Relaxed surfaces of Hg2Sn2ScIn3S12 (Imm2)

Miller indices refer to the conventional cell with roughly a = 7.6 Å, b = 7.6 Å, c = 32.3 Å. A slab's termination, or an adsorbate's site, needn't be the most stable one. Unless it was free, the lattice is the bulk crystal's, which may come from another functional.

A (001) slab (4 Hg, 6 In, 24 S, 2 Sc and 4 Sn atoms), relaxed in r2SCAN+rVV10 with the first 14 atoms held:
40
Lattice="7.6228 0 0 0 7.6401 0 0 0 28.5689" pbc="T T F"
Hg 3.811 0 11.79
S 1.859 3.82 12.787
S 5.764 3.82 12.787
In 0 2.016 12.975
In 0 5.624 12.975
S 1.706 0 13.078
S 5.916 0 13.078
Sc 2.014 0 15.635
Sc 5.609 0 15.635
S 0 1.675 15.57
S 0 5.966 15.57
S 3.811 1.818 15.798
S 3.811 5.822 15.798
Hg 0 3.82 16.743
S 2.183 0 7.152
S 5.44 0 7.152
S 2.036 3.82 7.738
S 5.587 3.82 7.738
In 3.811 1.876 7.803
In 3.811 5.764 7.803
Hg 0 0 8.241
S 0 1.99 10.255
S 3.811 2.075 10.319
Sn 1.822 3.82 10.262
Sn 5.801 3.82 10.262
S 0 5.65 10.255
S 3.811 5.565 10.319
S 1.986 0 18.311
S 5.636 0 18.311
Sn 3.811 1.829 18.312
S 2.072 3.82 18.252
S 5.55 3.82 18.252
Sn 3.811 5.811 18.312
Hg 0 0 20.359
S 3.811 2.039 20.842
In 1.878 3.82 20.764
In 5.745 3.82 20.764
S 3.811 5.601 20.842
S 0 2.193 21.416
S 0 5.447 21.416

A (100) slab (12 Hg, 18 In, 72 S, 6 Sc and 12 Sn atoms), relaxed in r2SCAN+rVV10 with the first 58 atoms held:
120
Lattice="7.6228 0 0 0 32.3297 0 0 0 26.8311" pbc="T T F"
S 0 5.297 11.304
S 3.811 27.011 11.27
In 0 13.442 11.4
S 0 16.099 11.378
S 3.811 16.214 11.375
In 3.811 18.875 11.395
S 0 26.783 11.414
S 3.811 5.573 11.463
Sn 3.811 8.102 11.502
S 0 21.738 11.548
Sn 0 24.267 11.509
S 0 0.049 11.636
In 0 2.71 11.616
S 3.811 10.618 11.597
In 3.811 29.606 11.611
S 3.811 32.264 11.634
S 0 10.846 11.741
S 3.811 21.462 11.707
S 1.862 2.515 13.416
S 5.761 2.515 13.416
Hg 0 6.557 13.416
S 2.036 8.163 13.416
S 5.587 8.163 13.416
Sc 2.014 10.781 13.416
Sc 5.609 10.781 13.416
S 1.706 13.338 13.416
S 5.916 13.338 13.416
Hg 3.811 14.626 13.416
Hg 0 17.703 13.416
S 2.109 18.966 13.416
S 5.514 18.966 13.416
In 1.793 21.554 13.416
In 5.83 21.554 13.416
S 1.776 24.209 13.416
S 5.847 24.209 13.416
Hg 3.811 25.838 13.416
S 1.952 29.794 13.416
S 5.67 29.794 13.416
Sn 1.909 32.321 13.416
Sn 5.714 32.321 13.416
S 0 10.846 15.09
S 3.811 21.462 15.124
S 0 0.049 15.195
In 0 2.71 15.215
S 3.811 10.618 15.234
In 3.811 29.606 15.22
S 3.811 32.264 15.198
Sn 3.811 8.102 15.329
S 0 21.738 15.283
Sn 0 24.267 15.322
S 3.811 5.573 15.368
In 0 13.442 15.431
In 3.811 18.875 15.436
S 0 26.783 15.417
S 0 5.297 15.527
S 0 16.099 15.454
S 3.811 16.214 15.456
S 3.811 27.011 15.561
S 4.067 21.046 7.144
S 0.006 11.193 7.154
S 3.81 5.536 7.779
Sn 3.812 8.122 7.778
S 0.004 15.971 7.763
S 3.828 16.297 7.772
In 0.007 13.442 8.054
In 3.855 18.83 8.056
S 0.414 25.985 8.149
Hg 4.415 22.079 9.272
S 1.543 24.648 9.288
Hg 0.006 10.248 9.352
S 1.608 2.857 9.518
S 6.014 2.858 9.517
S 5.458 29.239 9.497
S 2.208 29.612 9.505
S 1.964 8.022 9.641
S 5.659 8.022 9.642
Sn 5.724 16.139 9.576
Sn 1.908 16.153 9.564
S 1.887 18.687 9.643
In 2.081 5.354 9.699
In 5.542 5.354 9.699
S 1.944 13.612 9.677
S 5.686 13.602 9.675
S 5.778 18.663 9.693
Sc 5.904 26.73 9.732
Sc 1.792 27.184 9.822
S 5.558 24.313 9.917
Hg 3.811 2.184 10.154
Hg 7.575 30.118 10.203
Hg 7.577 30.13 16.62
Hg 3.811 2.187 16.677
S 5.553 24.318 16.911
Sc 1.793 27.182 17.01
In 2.081 5.356 17.132
In 5.542 5.355 17.131
S 5.778 18.662 17.138
Sc 5.904 26.737 17.099
S 1.964 8.022 17.19
S 5.659 8.022 17.189
S 1.944 13.611 17.155
S 5.686 13.602 17.156
S 1.884 18.684 17.186
S 1.607 2.858 17.313
S 6.015 2.857 17.314
Sn 5.724 16.138 17.255
Sn 1.907 16.152 17.266
S 5.464 29.24 17.335
S 2.207 29.608 17.327
Hg 0.002 10.253 17.479
S 1.537 24.643 17.543
Hg 4.443 22.105 17.578
S 0.411 25.983 18.681
In 0.006 13.442 18.778
In 3.852 18.829 18.77
S 3.812 5.535 19.052
Sn 3.812 8.121 19.053
S 0.003 15.971 19.069
S 3.827 16.296 19.059
S 0.003 11.193 19.678
S 4.05 21.043 19.683

A (112) slab (12 Hg, 18 In, 72 S, 6 Sc and 12 Sn atoms), relaxed in r2SCAN+rVV10 with the first 52 atoms held:
120
Lattice="10.7925 0 0 -0.0122 17.0418 0 0 0 30.1612" pbc="T T F"
S 3.894 13.912 11.719
S 4.211 5.419 11.752
S 6.834 8.046 12.356
S 1.248 16.598 12.367
Sn 9.443 8.075 12.466
Sn 9.432 16.622 12.474
S 1.254 8.101 12.569
S 6.827 16.648 12.576
S 4.191 2.299 13.231
S 3.901 10.781 13.216
S 9.413 1.968 13.304
S 9.47 10.465 13.292
In 6.823 2.132 13.403
In 1.266 10.623 13.398
S 6.582 4.67 13.996
S 1.49 13.149 14.005
Hg 2.704 0.606 14.236
Sc 3.974 4.655 14.247
Hg 5.396 9.114 14.232
In 4.122 13.165 14.244
S 1.417 4.814 14.287
S 6.711 13.365 14.262
Sn 1.35 7.222 15.02
S 9.538 7.305 14.954
Sn 6.744 15.769 15.029
S 9.35 15.851 14.964
S 3.958 7.134 15.091
S 4.136 15.685 15.101
S 6.788 1.134 15.8
In 9.378 1.325 15.82
Hg 8.1 5.304 15.805
S 1.322 9.629 15.795
In 9.526 9.819 15.806
Hg 0 13.874 15.821
S 6.891 9.836 16.046
S 1.217 1.355 16.058
Sc 1.435 3.85 16.661
S 3.991 4 16.724
In 6.67 12.36 16.656
S 9.303 12.203 16.837
S 4.081 12.53 16.762
S 9.619 3.711 16.871
S 1.45 6.338 17.475
S 6.656 14.889 17.485
Sn 4.059 6.366 17.584
Sn 4.048 14.913 17.593
S 6.663 6.392 17.687
S 1.443 14.939 17.694
S 9.6 0.59 18.349
S 9.31 9.072 18.335
S 4.029 0.259 18.422
S 4.086 8.756 18.411
S 2.389 2.661 7.045
S 5.684 11.112 7.008
S 1.085 1.105 7.396
S 7.007 9.579 7.389
S 9.476 4.209 7.938
S 9.389 12.67 7.896
In 6.939 12.604 8.449
In 1.133 4.145 8.498
S 6.924 15.075 8.693
S 1.155 6.591 8.779
S 1.189 15.017 9.15
S 6.91 6.473 9.196
Sc 9.45 6.317 9.348
In 9.407 14.81 9.315
Hg 8.63 2.599 9.517
Hg 10.271 11.091 9.492
S 4.001 0.592 9.698
S 4.092 9.147 9.693
Sn 1.494 0.442 9.769
Sn 6.593 8.94 9.775
S 9.565 0.354 10.023
S 9.307 8.844 10.003
Hg 2.788 7.142 10.612
Hg 5.367 15.655 10.612
S 1.439 2.904 10.691
S 6.68 11.421 10.668
In 3.969 2.859 10.821
In 4.144 11.406 10.825
S 6.592 3.062 10.891
S 1.481 11.554 10.878
Sc 6.773 5.572 11.552
In 1.278 14.086 11.553
S 9.381 5.641 11.708
S 9.447 14.189 11.751
In 1.409 0.398 18.545
In 6.694 8.907 18.547
S 1.226 2.975 19.148
S 6.793 3.078 19.216
S 6.878 11.441 19.152
S 1.42 11.628 19.193
In 9.608 11.488 19.339
Sc 9.375 3.006 19.371
Hg 0.25 7.678 19.425
Hg 7.884 16.198 19.467
Sn 6.715 5.474 20.149
S 4.106 5.566 20.058
S 4.008 14.116 20.07
S 9.294 5.47 20.157
Sn 1.391 14.008 20.167
S 9.607 14.002 20.161
Hg 3.159 3.213 20.606
Hg 4.911 11.783 20.564
In 4.019 8.168 20.845
In 4.1 16.722 20.865
S 6.585 7.894 20.959
S 1.525 16.434 20.954
Sc 6.727 2.189 21.505
S 1.546 8.031 21.451
In 1.44 10.655 21.531
S 6.56 16.61 21.468
S 9.226 2.11 21.72
S 9.674 10.685 21.782
S 4.24 1.843 22.225
S 3.909 10.349 22.21
S 6.658 4.552 22.514
S 1.437 13.111 22.531
Sn 9.248 4.525 22.606
Sn 9.639 13.123 22.649

A (110) slab (8 Hg, 12 In, 48 S, 4 Sc and 8 Sn atoms), relaxed in r2SCAN+rVV10 with the first 38 atoms held:
80
Lattice="10.7925 0 0 -5.3962 16.1649 0 0 0 25.6925" pbc="T T F"
S 9.362 0.065 11.407
In 9.378 2.723 11.422
Sc 1.435 5.384 11.421
S 3.991 5.547 11.432
S 1.45 8.002 11.405
S -1.483 10.868 11.355
S -3.894 13.364 11.353
Sn 6.757 0.008 11.495
S 6.788 2.536 11.464
Sn 4.059 8.063 11.5
S 4.086 10.592 11.527
S 1.327 13.65 11.528
S 1.217 2.827 11.638
S 6.663 8.121 11.589
In 6.675 10.775 11.577
In -1.262 13.454 11.575
S -1.248 16.116 11.589
S -1.173 5.319 11.663
Hg 0.012 9.608 12.846
Hg 5.408 14.627 12.846
S 1.198 5.319 14.029
S 9.6 2.827 14.054
S 4.154 8.121 14.104
In 4.142 10.775 14.115
In 1.286 13.454 14.117
S 1.272 16.116 14.103
Sn 4.06 0.008 14.197
S 4.029 2.536 14.228
Sn 6.758 8.063 14.193
S 6.731 10.592 14.166
S -1.303 13.65 14.164
S 1.455 0.065 14.286
In 1.439 2.723 14.27
Sc -1.41 5.384 14.272
S 6.825 5.547 14.26
S -1.426 8.002 14.288
S 1.507 10.868 14.338
S 3.919 13.364 14.339
S -1.764 13.043 8.076
S 4.224 13.964 8.201
S 4.151 2.987 8.334
S 1.045 10.431 8.286
S 6.598 5.263 8.421
Hg -0.243 14.749 8.39
S -1.227 7.929 8.5
S 9.306 2.41 8.743
S -3.852 16.06 8.708
S 1.497 5.575 8.831
In -1.424 10.426 8.807
In -4.219 13.34 8.812
S 6.815 0.139 8.876
Sn 1.289 8.102 8.923
S 3.923 8.092 8.915
S 6.808 10.766 8.902
Sn 9.955 0.045 8.966
In 6.575 2.834 9.004
Sc 4.083 5.512 8.988
Hg 2.764 1.79 9.964
Hg 8.135 6.462 9.957
Hg 8.11 1.598 15.724
Hg 2.77 6.264 15.715
In 4.106 2.609 16.733
Sc 6.652 5.276 16.694
Sn -0.817 8.035 16.721
S 6.827 7.93 16.812
S 1.417 13.464 16.793
Sn -4.096 16.151 16.776
S -1.452 16.163 16.789
S 1.478 2.508 16.929
S -1.491 5.681 16.917
In 1.184 10.892 16.88
In 3.975 13.825 16.877
S 1.558 8.182 16.986
S 9.56 0.154 17.171
S 6.615 2.861 17.268
S 4.209 5.144 17.331
Hg 5.156 9.472 17.292
S -4.354 13.831 17.425
S -1.173 10.278 17.482
S 3.649 11.192 17.577
